Relaxed structures from a DFT study of the aqueous cleavage of the Sn-O bond of Sn(CH3)(OH)2-OSn(OH)2CH3 (a cluster model of a tin-oxo resist) by H3PO4; 3 further explicit waters

They can include metastable forms and fragments. Learned potentials proposed many of the starting structures.

The reactants' complex (2 C, 19 H, 12 O, 1 P and 2 Sn atoms, singlet), relaxed in B3LYP-D4 in a continuum of water:
36
pbc="F F F"
C 1.75 -1.851 2.587
Sn 0.759 -0.254 1.613
O -1.239 -1.177 1.74
O -0.073 1.443 2.303
O 0.696 -0.125 -0.378
Sn -0.22 1.313 -1.442
C 0.715 1.765 -3.289
O -2.127 0.691 -1.479
O -0.281 2.843 -0.137
O -1.519 -3.166 0.096
P -1.188 -2.892 -1.349
O -1.17 -4.332 -2.066
O 0.335 -2.44 -1.495
O -2.09 -1.947 -2.095
O 2.335 3.36 0.395
O -3.107 0.544 1.011
O 2.603 1.06 1.629
H 2.819 -1.791 2.348
H 1.306 -2.783 2.215
H 1.58 -1.74 3.666
H -1.986 -0.546 1.502
H -0.949 1.279 2.688
H 1.743 2.084 -3.075
H 0.143 2.568 -3.771
H 0.702 0.852 -3.9
H -2.814 0.646 0.063
H -1.08 -4.289 -3.033
H -0.385 2.48 0.774
H 2.431 4.12 0.989
H 3.395 0.629 1.268
H 1.369 3.321 0.165
H -1.347 -1.976 1.122
H 0.515 -1.535 -1.07
H -3.998 0.164 0.968
H -2.149 -0.274 -1.729
H 2.527 1.957 1.165

The products' complex (2 C, 19 H, 12 O, 1 P and 2 Sn atoms, singlet), relaxed in B3LYP-D4 in a continuum of water:
36
pbc="F F F"
C 3.433 -3.594 0.096
Sn 2.089 -1.965 -0.126
O 2.21 -1.098 -1.957
O 2.477 -0.348 0.988
O 0.155 -2.471 -0.029
Sn -1.246 0.663 1.474
C -2.295 2.336 2.251
O -1.542 -1.305 1.78
O 0.517 0.527 2.533
O 2.135 1.979 -0.168
P 0.766 1.861 -0.956
O 0.144 3.198 -1.16
O -0.09 0.829 -0.2
O 1.092 1.194 -2.35
O -2.804 0.39 -0.201
O -2.614 2.838 -1.327
O -1.626 -1.432 -1.836
H 3.285 -4.026 1.095
H 3.201 -4.328 -0.687
H 4.455 -3.207 -0.018
H 2.174 -1.737 -2.687
H 1.738 -0.125 1.632
H -1.939 3.219 1.704
H -2.059 2.418 3.32
H -3.368 2.181 2.087
H -2.405 -1.602 1.447
H 0.389 0.13 3.408
H 2.39 1.093 0.261
H -0.357 -2.082 0.726
H -2.435 -0.28 -0.844
H -2.816 1.258 -0.695
H -1.645 3.026 -1.309
H 1.524 0.274 -2.258
H -2.869 2.915 -2.259
H -1.134 -0.91 -2.488
H -0.927 -1.817 -1.246

An intermediate (2 C, 19 H, 12 O, 1 P and 2 Sn atoms, singlet), relaxed in B3LYP-D4 in a continuum of water:
36
pbc="F F F"
C 2.132 -2.008 2.763
Sn 0.407 -1.123 1.911
O -1.234 -2.265 1.615
O -0.323 0.437 2.957
O 0.646 -0.378 0.075
Sn -0.47 1.089 -0.792
C -1.959 2.207 0.22
O 0.265 1.353 -2.621
O 1.215 2.477 -0.197
O -1.792 -0.47 -1.454
P -1.504 -1.925 -1.857
O -2.151 -2.868 -0.761
O 0.071 -2.146 -1.769
O -1.987 -2.319 -3.211
O 3.184 0.585 -0.332
O 1.007 2.751 2.427
O -0.958 -0.156 -4.702
H 1.836 -2.478 3.709
H 2.864 -1.206 2.928
H 2.51 -2.751 2.049
H -1.315 -2.988 2.259
H -1.263 0.588 2.761
H -1.481 3.061 0.715
H -2.428 1.537 0.951
H -2.693 2.541 -0.526
H 0.45 3.493 2.707
H -1.82 -2.665 0.174
H 2.069 1.988 -0.315
H 2.367 0.043 -0.213
H -1.688 0.353 -5.085
H 3.513 0.359 -1.215
H 0.496 1.934 2.662
H 0.47 -1.578 -1.04
H 1.155 2.661 0.791
H -0.206 0.807 -3.292
H -1.386 -0.941 -4.29

An intermediate (2 C, 19 H, 12 O, 1 P and 2 Sn atoms, singlet), relaxed in B3LYP-D4 in a continuum of water:
36
pbc="F F F"
C 3.019 2.502 -1.241
Sn 1.003 1.926 -0.928
O 0.355 3.234 0.557
O -0.564 2.196 -2.119
O 0.64 0.421 0.468
Sn -1.123 -0.025 1.476
C -0.963 -1.309 3.147
O -0.379 1.822 2.592
O -2.568 1.177 0.838
O -2.437 0.206 -1.707
P -1.849 -1.183 -1.555
O -2.965 -2.292 -1.925
O -1.516 -1.453 -0.042
O -0.68 -1.507 -2.449
O 2.202 -1.621 -0.02
O 0.291 -3.489 0.36
O 1.43 0.031 -2.254
H 3.2 3.436 -0.696
H 3.17 2.634 -2.321
H 3.653 1.691 -0.86
H -0.398 3.764 0.25
H -1.237 1.481 -1.988
H -1.277 -0.752 4.038
H -1.605 -2.18 2.966
H 0.093 -1.605 3.219
H 1.601 -2.402 0.11
H -3.796 -2.185 -1.434
H -2.721 0.936 -0.108
H 1.237 -0.385 0.331
H 2.036 -0.564 -1.771
H 2.936 -1.738 0.601
H -0.099 2.484 1.863
H -0.433 -2.837 0.198
H 0.206 -4.143 -0.351
H -1.06 2.265 3.126
H 0.599 -0.533 -2.37

An intermediate (2 C, 19 H, 12 O, 1 P and 2 Sn atoms, singlet), relaxed in B3LYP-D4 in a continuum of water:
36
pbc="F F F"
C 2.92 2.661 -1.256
Sn 1.034 1.779 -0.876
O 0.562 3.321 0.751
O -0.637 2.284 -1.834
O 0.657 0.368 0.463
Sn -0.886 0.242 1.736
C -0.87 -1.368 3.117
O -0.434 1.99 2.744
O -2.497 1.121 0.959
O -2.405 0.115 -1.612
P -1.83 -1.27 -1.543
O -2.912 -2.362 -2.013
O -1.588 -1.577 0.015
O -0.595 -1.583 -2.337
O 2.12 -1.862 0.399
O 0.009 -3.532 0.515
O 1.393 0.054 -2.284
H 2.762 3.734 -1.424
H 3.357 2.179 -2.14
H 3.545 2.497 -0.368
H -0.075 4 0.474
H -1.274 1.532 -1.795
H -0.891 -0.942 4.128
H -1.752 -1.993 2.929
H 0.053 -1.937 2.949
H 0.856 -3.01 0.453
H -3.788 -2.253 -1.606
H -2.612 0.814 0.03
H 2.547 -1.898 -0.47
H 0.613 -0.599 -2.328
H 1.604 -1.007 0.393
H 0.179 2.891 1.593
H -1.005 -2.398 0.196
H 0.044 -4.169 -0.215
H 0.212 1.852 3.455
H 1.584 0.324 -3.197
